Relaxed surfaces of CoZn3 (I4/mmm)

Miller indices refer to the conventional cell with roughly a = 3.6 Å, c = 7.9 Å. A slab's termination, or an adsorbate's site, needn't be the most stable one. Unless it was free, the lattice is the bulk crystal's, which may come from another functional.

A (112) slab (5 Co and 15 Zn atoms, net moment 6.3 μB), relaxed in r2SCAN+rVV10:
20
Lattice="4.6805 0 0 0 5.0466 0 0 0 22.5208" pbc="T T F"
Zn 3.774 1.282 6.883
Zn 3.774 3.765 6.883
Zn 1.427 0 6.955
Co 1.391 2.523 7.094
Zn 2.379 1.247 9.125
Zn 2.379 3.799 9.125
Co 0.027 0 9.151
Zn 0.005 2.523 9.161
Zn 3.32 0 11.26
Zn 0.98 1.261 11.26
Co 3.32 2.523 11.26
Zn 0.98 3.785 11.26
Co 1.932 0 13.369
Zn 4.261 1.247 13.396
Zn 1.955 2.523 13.36
Zn 4.261 3.799 13.396
Co 0.569 2.523 15.426
Zn 0.533 0 15.566
Zn 2.867 1.282 15.638
Zn 2.867 3.765 15.638

A (001) slab (6 Co and 18 Zn atoms, net moment 6.1 μB), relaxed in r2SCAN+rVV10:
24
Lattice="5.0466 0 0 0 5.0466 0 0 0 25.8463" pbc="T T F"
Zn 1.262 1.262 7.243
Zn 1.262 3.785 7.243
Zn 4.798 0 8.917
Zn 2.772 2.523 8.917
Co 2.368 0 9.042
Co 0.156 2.523 9.042
Zn 1.262 1.262 10.952
Zn 3.785 1.262 10.973
Zn 1.262 3.785 10.952
Zn 3.785 3.785 10.973
Zn 2.511 0 12.923
Co 5.04 0 12.923
Zn 0.012 2.523 12.923
Co 2.53 2.523 12.923
Zn 1.262 1.262 14.894
Zn 3.785 1.262 14.873
Zn 1.262 3.785 14.894
Zn 3.785 3.785 14.873
Co 2.368 0 16.804
Co 0.156 2.523 16.804
Zn 4.798 0 16.929
Zn 2.772 2.523 16.929
Zn 1.262 1.262 18.604
Zn 1.262 3.785 18.604

A (213) slab (16 Co and 48 Zn atoms, net moment 19.8 μB), relaxed in r2SCAN+rVV10:
64
Lattice="4.6805 0 0 -1.9599 15.725 0 0 0 24.9325" pbc="T T F"
Zn 1.289 15.205 7.149
Zn 0.928 0.613 7.324
Zn 2.667 8.377 7.447
Co 3.334 1.813 7.806
Co 0.018 9.788 7.831
Zn 2.396 10.852 7.895
Zn 1.058 3.052 7.957
Zn 0.106 12.233 8.194
Zn 3.403 4.318 8.26
Zn 1.035 5.544 8.548
Zn 2.439 13.362 8.602
Co 3.324 6.694 9.097
Co -0.015 14.563 9.097
Zn 0.967 7.895 9.28
Zn 4.332 0.025 9.471
Zn 1.969 1.258 9.798
Zn 3.374 9.124 9.857
Zn 4.315 2.504 10.082
Zn 1.031 10.354 10.078
Co 1.965 3.701 10.412
Co -1.336 11.588 10.356
Zn -0.356 4.921 10.709
Zn 1.002 12.779 10.692
Zn 1.948 6.132 11.076
Zn -1.354 13.972 11.111
Zn -0.351 7.346 11.456
Zn 0.978 15.194 11.46
Co 0.597 0.698 11.805
Co 1.96 8.549 11.803
Zn 2.929 1.911 12.151
Zn -0.358 9.783 12.162
Zn 1.983 11 12.447
Zn 0.576 3.133 12.485
Zn 2.917 4.351 12.771
Zn -0.369 12.222 12.782
Co 0.6 5.584 13.129
Co 1.963 13.436 13.127
Zn 2.91 6.787 13.476
Zn -0.379 14.664 13.473
Zn 3.913 0.162 13.821
Zn 0.612 8.002 13.857
Zn 1.557 1.354 14.24
Zn 2.915 9.213 14.223
Co 0.594 10.432 14.52
Co 3.896 2.545 14.576
Zn 1.529 3.779 14.855
Zn 2.925 11.629 14.85
Zn 3.866 5.009 15.075
Zn 0.59 12.875 15.134
Zn 2.908 14.108 15.461
Zn 1.592 6.238 15.652
Co -0.765 7.439 15.836
Co 0.615 15.295 15.835
Zn 0.12 0.772 16.331
Zn 1.524 8.589 16.384
Zn 2.453 1.9 16.738
Zn -0.844 9.815 16.672
Zn 0.164 3.282 17.037
Zn 1.501 11.081 16.976
Co 2.541 4.346 17.102
Co -0.774 12.32 17.127
Zn -0.107 5.757 17.486
Zn 1.632 13.521 17.608
Zn -0.689 14.653 17.783

A (101) slab (4 Co and 12 Zn atoms, net moment 4.7 μB), relaxed in r2SCAN+rVV10 with the first 6 atoms held:
16
Lattice="3.5685 0 0 -1.7842 4.3271 0 0 0 26.2111" pbc="T T F"
Zn 1.784 3.916 11.074
Co 1.784 1.384 11.886
Zn 0 3.18 12.699
Zn 0 0.649 13.512
Zn 1.784 2.444 14.325
Co 0 4.24 15.137
Zn 0 3.574 7.155
Zn 0 1.075 7.748
Co 1.784 2.826 8.629
Zn 1.784 0.359 9.463
Zn 0 2.142 10.261
Zn 0 1.647 15.981
Zn 1.784 3.47 16.683
Zn 1.784 1.042 17.836
Co 0 2.781 18.304
Zn 1.784 4.234 19.17

A (101) slab (16 Co and 48 Zn atoms, net moment 19.5 μB), relaxed in r2SCAN+rVV10 with the first 24 atoms held:
64
Lattice="7.1369 0 0 0 8.6542 0 0 0 26.2111" pbc="T T F"
Zn 0 0.411 11.074
Zn 3.568 0.411 11.074
Zn 1.784 4.739 11.074
Zn 5.353 4.739 11.074
Co 0 2.943 11.886
Co 3.568 2.943 11.886
Co 1.784 7.27 11.886
Co 5.353 7.27 11.886
Zn 1.784 1.147 12.699
Zn 5.353 1.147 12.699
Zn 0 5.474 12.699
Zn 3.568 5.474 12.699
Zn 1.784 3.679 13.512
Zn 5.353 3.679 13.512
Zn 0 8.006 13.512
Zn 3.568 8.006 13.512
Zn 0 1.883 14.325
Zn 3.568 1.883 14.325
Zn 1.784 6.21 14.325
Zn 5.353 6.21 14.325
Co 1.784 0.087 15.137
Co 5.353 0.087 15.137
Co 0 4.414 15.137
Co 3.568 4.414 15.137
Zn 1.782 0.751 7.156
Zn 5.354 0.751 7.153
Zn 0.002 5.078 7.156
Zn 3.567 5.078 7.153
Zn 1.784 3.25 7.744
Zn 5.353 3.251 7.749
Zn 0.001 7.578 7.744
Zn 3.568 7.578 7.749
Co 3.569 1.502 8.626
Co 7.136 1.501 8.629
Co 1.786 5.828 8.629
Co 5.352 5.829 8.626
Zn 0 3.968 9.463
Zn 3.568 3.967 9.46
Zn 1.784 8.295 9.463
Zn 5.353 8.294 9.46
Zn 1.784 2.184 10.261
Zn 5.353 2.184 10.264
Zn 0 6.511 10.261
Zn 3.568 6.511 10.264
Zn 1.782 2.697 16.06
Zn 5.331 2.678 16.067
Zn 0.002 7.024 16.06
Zn 3.591 7.005 16.067
Zn 3.595 0.828 16.646
Zn 5.327 5.155 16.646
Zn 0.054 0.935 16.665
Zn 1.73 5.262 16.665
Co 3.42 3.688 17.715
Co 5.501 8.015 17.715
Co 2.02 1.534 18.313
Co 6.901 5.861 18.313
Zn 0.973 3.685 18.574
Zn 0.811 8.012 18.574
Zn 4.409 1.669 18.887
Zn 4.512 5.996 18.887
Zn 5.662 3.792 18.966
Zn 3.26 8.119 18.966
Zn 6.818 1.522 19.115
Zn 2.103 5.849 19.115
